Relaxed surfaces of PoTi2O6 (Pnma)

Miller indices refer to the conventional cell with roughly a = 10.9 Å, b = 7.5 Å, c = 5.2 Å. A slab's termination, or an adsorbate's site, needn't be the most stable one. Unless it was free, the lattice is the bulk crystal's, which may come from another functional.

A (010) slab (48 O, 8 Po and 16 Ti atoms), relaxed in r2SCAN:
72
Lattice="5.1225 0 0 0 10.9326 0 0 0 29.564" pbc="T T F"
O 3.519 6.709 7.343
O 2.944 3.864 7.394
Po 4.649 5.025 7.548
O 0.556 3.073 8.584
O 1.696 8.543 8.573
O 1.275 5.72 8.926
O 1.139 0.271 9
Ti 2.77 7.198 8.975
Ti 2.251 3.748 9.095
Ti 4.968 1.511 9.435
O 3.849 5.106 9.444
Ti 0.32 9.453 9.493
O 4.376 7.942 9.64
O 3.127 2.232 9.664
O 3.939 10.724 9.65
O 1.652 4.204 11.021
Po 0.414 5.939 10.975
O 2.243 7.011 11.017
Po 2.427 0.482 11.058
O 0.373 1.664 11.136
O 1.037 9.62 11.144
O 3.173 2.291 12.42
O 4.478 7.84 12.431
O 3.91 10.68 12.608
O 3.806 5.146 12.658
Ti 2.331 3.85 12.792
Ti 2.793 7.105 12.894
Ti 0.217 9.36 12.977
Ti 4.928 1.529 13.104
O 1.298 5.767 13.134
O 1.201 0.303 13.275
O 0.61 3.186 13.431
O 1.924 8.598 13.432
Po 4.825 4.991 14.597
O 2.909 3.91 14.748
O 3.494 6.739 14.729
O 4.19 1.273 14.835
O 4.774 9.376 14.816
Po 2.859 10.458 14.967
O 0.637 3.131 16.132
O 1.951 8.652 16.133
O 1.36 5.769 16.289
O 1.263 0.3 16.43
Ti 2.756 6.995 16.46
Ti 2.344 3.894 16.587
Ti 4.891 1.639 16.67
Ti 0.23 9.316 16.772
O 3.878 10.612 16.906
O 3.774 5.214 16.956
O 3.206 2.374 17.133
O 4.51 7.757 17.144
O 1.524 4.154 18.42
O 2.188 7.13 18.428
O 0.318 1.545 18.547
Po 0.134 5.949 18.506
O 0.909 9.671 18.543
Po 2.147 0.472 18.589
O 3.307 2.476 19.924
O 3.744 5.258 19.914
O 4.557 7.698 19.9
Ti 2.241 3.987 20.071
Ti 2.715 6.977 20.129
O 3.835 10.573 20.12
Ti 0.31 9.214 20.469
O 1.286 0.253 20.638
Ti 4.914 1.732 20.589
O 1.422 5.737 20.564
O 0.865 3.076 20.991
O 2.005 8.539 20.98
Po 3.035 10.492 22.016
O 4.164 1.242 22.221
O 4.739 9.33 22.17

A (010) slab (48 O, 8 Po and 16 Ti atoms), relaxed in r2SCAN with the first 28 atoms held:
72
Lattice="5.1225 0 0 0 10.9326 0 0 0 28.2018" pbc="T T F"
O 3.176 2.312 12.428
O 4.508 7.778 12.428
O 3.801 5.157 12.69
O 3.882 10.623 12.69
Ti 2.337 3.874 12.865
Ti 0.224 9.341 12.865
Ti 4.898 1.592 12.983
Ti 2.786 7.058 12.983
O 1.24 0.31 13.158
O 1.321 5.776 13.158
O 0.614 3.155 13.42
O 1.947 8.621 13.42
O 4.215 1.266 14.782
O 2.895 3.905 14.782
Po 4.76 4.982 14.782
O 3.468 6.732 14.782
O 4.788 9.371 14.782
Po 2.924 10.448 14.782
O 0.614 3.155 16.144
O 1.947 8.621 16.144
O 1.24 0.31 16.406
O 1.321 5.776 16.406
Ti 4.898 1.592 16.581
Ti 2.786 7.058 16.581
Ti 2.337 3.874 16.699
Ti 0.224 9.341 16.699
O 3.801 5.157 16.874
O 3.882 10.623 16.874
O 4.158 1.203 7.398
O 2.961 3.889 7.447
O 3.526 6.669 7.398
O 4.723 9.356 7.447
Po 4.682 4.985 7.566
Po 3.002 10.451 7.566
O 0.596 3.145 8.617
O 1.965 8.611 8.617
O 1.252 0.28 8.955
O 1.309 5.746 8.955
Ti 4.862 1.567 9.061
Ti 2.822 7.034 9.061
Ti 2.309 3.79 9.207
Ti 0.252 9.256 9.207
O 3.868 5.112 9.478
O 3.816 10.579 9.478
O 3.168 2.273 9.711
O 4.515 7.739 9.711
Po 2.154 0.486 11.106
O 0.31 1.547 11.053
O 1.678 4.198 11.058
Po 0.407 5.952 11.106
O 2.251 7.013 11.053
O 0.883 9.665 11.058
O 3.197 2.326 17.207
O 4.487 7.793 17.207
O 0.399 1.635 18.503
O 1.557 4.145 18.49
O 2.163 7.102 18.503
O 1.005 9.612 18.49
Po 2.412 0.507 18.694
Po 0.149 5.973 18.694
O 3.243 2.306 19.979
O 3.699 5.206 20.048
O 4.441 7.772 19.979
O 3.984 10.672 20.048
Ti 5.018 1.601 20.248
Ti 2.216 3.96 20.156
Ti 2.666 7.067 20.248
Ti 0.345 9.427 20.156
O 1.234 0.227 20.575
O 1.327 5.693 20.575
O 0.806 2.981 20.967
O 1.755 8.447 20.967

A (001) slab (72 O, 12 Po and 24 Ti atoms), relaxed in r2SCAN:
108
Lattice="7.432 0 0 0 10.9326 0 0 0 31.9028" pbc="T T F"
Po 1.858 0.483 7.566
O 3.829 0.317 8.263
O 7.319 0.317 8.263
O 1.858 9.537 8.37
O 4.258 3.23 9.108
O 6.89 3.23 9.108
O 1.858 1.657 9.196
O 5.574 9.336 9.398
Ti 0.005 9.485 9.398
Ti 3.711 9.485 9.398
Ti 3.859 1.671 9.806
Ti 7.289 1.671 9.806
Po 5.574 4.738 9.88
O 0.39 7.88 10.117
O 3.326 7.88 10.117
O 5.574 1.199 10.415
O 0.284 10.585 10.772
O 3.432 10.585 10.772
O 0.158 5.173 10.903
O 3.558 5.173 10.903
O 5.574 6.787 11.283
O 0.511 2.262 11.529
O 3.205 2.262 11.529
O 5.574 3.818 11.703
Ti 3.755 7.005 11.692
Ti 7.393 7.005 11.692
Po 5.574 10.32 12.076
Ti 0.081 3.957 12.337
Ti 3.635 3.957 12.337
Po 1.858 0.594 12.397
O 1.858 7.045 12.445
O 4.208 8.646 12.736
O 6.94 8.646 12.736
O 1.858 4.168 13
O 4.06 0.284 13.383
O 7.088 0.284 13.383
O 3.924 5.72 13.354
O 7.224 5.72 13.354
O 1.858 9.697 13.797
O 4.221 3.139 14.056
O 6.927 3.139 14.056
O 1.858 1.542 14.276
Po 1.858 5.976 14.261
Ti 0.102 9.308 14.44
Ti 3.614 9.308 14.44
Ti 3.789 1.596 14.91
Ti 7.359 1.596 14.91
O 5.574 9.348 14.991
Po 5.574 4.956 15.056
O 0.515 7.747 15.309
O 3.201 7.747 15.309
O 5.574 1.28 15.573
O 0.215 10.629 15.863
O 3.501 10.629 15.863
O 0.215 5.163 16.04
O 3.501 5.163 16.04
O 5.574 6.747 16.33
O 0.515 2.281 16.594
O 3.201 2.281 16.594
Po 5.574 10.422 16.847
O 5.574 3.882 16.912
Ti 3.789 7.063 16.993
Ti 7.359 7.063 16.993
Ti 0.102 3.841 17.463
Ti 3.614 3.841 17.463
Po 1.858 0.509 17.642
O 1.858 7.008 17.627
O 4.221 8.605 17.847
O 6.927 8.605 17.847
O 1.858 4.231 18.106
O 3.924 0.254 18.549
O 7.224 0.254 18.549
O 4.06 5.75 18.52
O 7.088 5.75 18.52
O 1.858 9.634 18.903
O 4.208 3.179 19.167
O 6.94 3.179 19.167
O 1.858 1.579 19.458
Po 1.858 6.06 19.506
Ti 0.081 9.423 19.566
Ti 3.635 9.423 19.566
Po 5.574 4.853 19.827
Ti 3.755 1.539 20.211
Ti 7.393 1.539 20.211
O 5.574 9.285 20.2
O 0.511 7.728 20.374
O 3.205 7.728 20.374
O 5.574 1.321 20.62
O 0.158 10.64 21
O 3.558 10.64 21
O 0.284 5.119 21.131
O 3.432 5.119 21.131
O 5.574 6.666 21.488
O 0.39 2.414 21.786
O 3.326 2.414 21.786
Po 5.574 10.204 22.022
Ti 3.859 7.137 22.097
Ti 7.289 7.137 22.097
O 5.574 3.87 22.504
Ti 0.005 4.019 22.505
Ti 3.711 4.019 22.505
O 1.858 7.124 22.707
O 4.258 8.696 22.795
O 6.89 8.696 22.795
O 1.858 4.071 23.533
O 3.829 5.784 23.64
O 7.319 5.784 23.64
Po 1.858 5.949 24.337

A (201) slab (72 O, 12 Po and 24 Ti atoms), relaxed in r2SCAN:
108
Lattice="7.432 0 0 0 14.9826 0 0 0 25.5931" pbc="T T F"
O 0.334 0.791 7.418
O 3.382 0.791 7.418
O 1.858 3.091 7.408
O 5.574 14.107 7.443
Ti 0.162 2.516 8.014
Ti 3.554 2.516 8.014
Po 1.858 5.64 7.999
Ti 3.883 14.156 8.135
Ti 7.265 14.156 8.135
O 5.574 2.224 8.251
O 3.865 4.49 8.412
O 7.283 4.49 8.412
O 0.522 7.226 8.393
O 3.194 7.226 8.393
O 4.015 12.139 8.42
O 7.133 12.139 8.42
O 1.858 13.591 8.358
Po 5.574 10.747 8.961
Po 1.858 11.72 9.297
O 5.574 8.308 9.6
O 0.308 2.376 9.822
O 3.408 2.376 9.822
O 0.234 9.892 9.84
O 3.482 9.892 9.84
O 4.227 14.692 9.836
O 6.921 14.692 9.836
O 1.858 4.954 9.935
Ti 3.732 7.95 9.927
Ti 7.416 7.95 9.927
Po 5.574 1.61 10.328
Ti 3.83 4.555 10.298
Ti 7.318 4.555 10.298
O 5.574 3.785 10.624
O 1.858 7.722 10.742
O 4.209 6.225 10.793
O 6.939 6.225 10.793
O 5.574 10.94 11.024
O 0.562 12.291 11.018
O 3.154 12.291 11.018
O 1.858 14.699 11.271
Po 1.858 2.003 11.647
Ti 0.101 14.026 11.553
Ti 3.615 14.026 11.553
Ti 3.749 10.502 11.806
Ti 7.399 10.502 11.806
O 5.574 13.605 11.927
O 3.973 1.074 12.128
O 7.175 1.074 12.128
O 0.506 3.832 12.111
O 3.21 3.832 12.111
O 3.997 8.644 12.073
O 7.151 8.644 12.073
O 1.858 10.167 12.21
Po 5.574 6.947 12.79
Po 1.858 8.035 12.804
O 5.574 4.815 13.383
O 0.281 6.339 13.52
O 3.435 6.339 13.52
O 4.222 11.151 13.482
O 6.926 11.151 13.482
O 0.257 13.909 13.465
O 3.459 13.909 13.465
O 1.858 1.378 13.666
Ti 0.033 4.481 13.787
Ti 3.683 4.481 13.787
Po 5.574 12.98 13.946
Ti 3.817 0.956 14.041
Ti 7.331 0.956 14.041
O 5.574 0.284 14.322
O 4.278 2.692 14.575
O 6.87 2.692 14.575
O 1.858 4.043 14.569
O 0.493 8.758 14.8
O 3.223 8.758 14.8
O 5.574 7.261 14.851
O 1.858 11.198 14.969
Ti 0.114 10.427 15.295
Ti 3.602 10.427 15.295
Po 1.858 13.373 15.265
Ti 0.016 7.033 15.666
Ti 3.7 7.033 15.666
O 5.574 10.029 15.658
O 0.511 0.291 15.757
O 3.205 0.291 15.757
O 3.95 5.091 15.753
O 7.198 5.091 15.753
O 4.024 12.606 15.771
O 7.124 12.606 15.771
O 1.858 6.674 15.993
Po 5.574 3.263 16.296
Po 1.858 4.235 16.632
O 5.574 1.392 17.235
O 0.299 2.844 17.173
O 3.417 2.844 17.173
O 4.238 7.756 17.2
O 6.91 7.756 17.2
O 0.149 10.493 17.181
O 3.567 10.493 17.181
O 1.858 12.758 17.342
Ti 0.167 0.827 17.458
Ti 3.549 0.827 17.458
Po 5.574 9.342 17.594
Ti 3.878 12.466 17.579
Ti 7.27 12.466 17.579
O 1.858 0.876 18.15
O 5.574 11.891 18.185
O 4.05 14.192 18.175
O 7.098 14.192 18.175

A (010) slab (96 O, 16 Po and 32 Ti atoms), relaxed in r2SCAN:
144
Lattice="10.2449 0 0 0 10.9326 0 0 0 29.564" pbc="T T F"
O 9.257 1.201 7.367
O 8.147 3.848 7.428
O 8.672 6.668 7.367
O 9.782 9.314 7.428
Po 9.86 4.972 7.583
Po 8.069 10.438 7.583
O 5.756 2.91 8.57
O 0.697 3.168 8.564
O 1.928 8.376 8.57
O 6.987 8.634 8.564
O 6.163 0.176 8.698
O 1.521 5.642 8.698
O 1.123 0.254 8.979
Ti 9.956 1.634 8.972
Ti 7.289 3.771 9.026
O 6.56 5.72 8.979
Ti 7.973 7.101 8.972
Ti 0.395 9.238 9.026
Ti 4.889 1.513 9.355
Ti 2.795 6.979 9.355
O 3.163 2.295 9.49
Ti 2.319 3.985 9.477
O 9.084 5.135 9.482
O 4.521 7.761 9.49
Ti 5.365 9.451 9.477
O 8.844 10.602 9.482
O 3.768 5.172 9.56
O 3.916 10.639 9.56
O 8.274 2.286 9.711
O 9.655 7.753 9.711
Po 2.115 0.453 10.82
Po 5.568 5.919 10.82
O 6.763 4.174 11.034
O 0.921 9.64 11.034
O 0.28 1.579 11.059
O 5.477 1.608 11.067
O 1.612 4.21 11.1
O 7.404 7.046 11.059
O 2.207 7.074 11.067
O 6.072 9.677 11.1
Po 7.552 0.637 11.225
Po 0.132 6.103 11.225
O 8.293 2.32 12.435
O 3.215 2.406 12.424
O 9.636 7.786 12.435
O 4.469 7.873 12.424
O 8.935 5.209 12.643
O 8.993 10.676 12.643
O 3.776 5.221 12.717
O 3.908 10.688 12.717
Ti 7.388 3.916 12.824
Ti 0.296 9.383 12.824
Ti 2.361 3.919 12.913
Ti 5.323 9.386 12.913
Ti 4.846 1.597 13.026
Ti 10.123 1.625 12.951
Ti 2.838 7.063 13.026
Ti 7.805 7.092 12.951
O 1.21 0.305 13.195
O 6.388 0.375 13.176
O 1.295 5.841 13.176
O 6.473 5.771 13.195
O 0.628 3.202 13.441
O 5.742 3.184 13.417
O 1.941 8.65 13.417
O 7.056 8.668 13.441
O 8.028 3.945 14.748
O 9.901 9.411 14.748
O 4.2 1.312 14.798
O 9.322 1.312 14.766
O 2.905 3.945 14.816
Po 4.77 5.024 14.76
Po 9.892 5.024 14.804
O 3.484 6.778 14.798
O 8.606 6.778 14.766
O 4.779 9.411 14.816
Po 2.914 10.49 14.76
Po 8.036 10.49 14.804
O 0.62 3.184 16.147
O 5.751 3.202 16.123
O 7.064 8.65 16.147
O 1.933 8.668 16.123
O 6.333 0.305 16.369
O 1.266 0.375 16.388
O 1.351 5.771 16.369
O 6.418 5.841 16.388
Ti 9.968 1.597 16.538
Ti 7.961 7.063 16.538
Ti 5.001 1.625 16.613
Ti 2.683 7.092 16.613
Ti 2.265 3.916 16.74
Ti 7.483 3.919 16.651
Ti 0.201 9.386 16.651
Ti 5.419 9.383 16.74
O 8.898 5.221 16.847
O 9.031 10.688 16.847
O 3.813 5.209 16.921
O 3.871 10.676 16.921
O 3.17 2.32 17.129
O 8.337 2.406 17.14
O 4.513 7.786 17.129
O 9.591 7.873 17.14
Po 2.429 0.637 18.339
Po 5.255 6.103 18.339
O 0.354 1.608 18.497
O 5.402 1.579 18.505
O 1.64 4.174 18.53
O 6.734 4.21 18.464
O 2.282 7.046 18.505
O 7.329 7.074 18.497
O 6.043 9.64 18.53
O 0.949 9.677 18.464
Po 7.238 0.453 18.744
Po 0.446 5.919 18.744
O 3.152 2.286 19.853
O 4.532 7.753 19.853
O 8.89 5.172 20.004
O 9.038 10.639 20.004
O 8.285 2.295 20.074
Ti 7.441 3.985 20.087
O 3.962 5.135 20.082
O 9.643 7.761 20.074
Ti 0.242 9.451 20.087
O 3.722 10.602 20.082
Ti 10.011 1.513 20.209
Ti 7.917 6.979 20.209
Ti 2.167 3.771 20.538
Ti 5.517 9.238 20.538
O 6.246 0.254 20.585
Ti 4.834 1.634 20.592
O 1.438 5.72 20.585
Ti 2.85 7.101 20.592
O 1.04 0.176 20.866
O 6.643 5.642 20.866
O 0.633 2.91 20.994
O 5.819 3.168 21
O 7.05 8.376 20.994
O 1.864 8.634 21
Po 4.738 4.972 21.981
Po 2.946 10.438 21.981
O 3.024 3.848 22.136
O 4.659 9.314 22.136
O 4.134 1.201 22.197
O 3.549 6.668 22.197
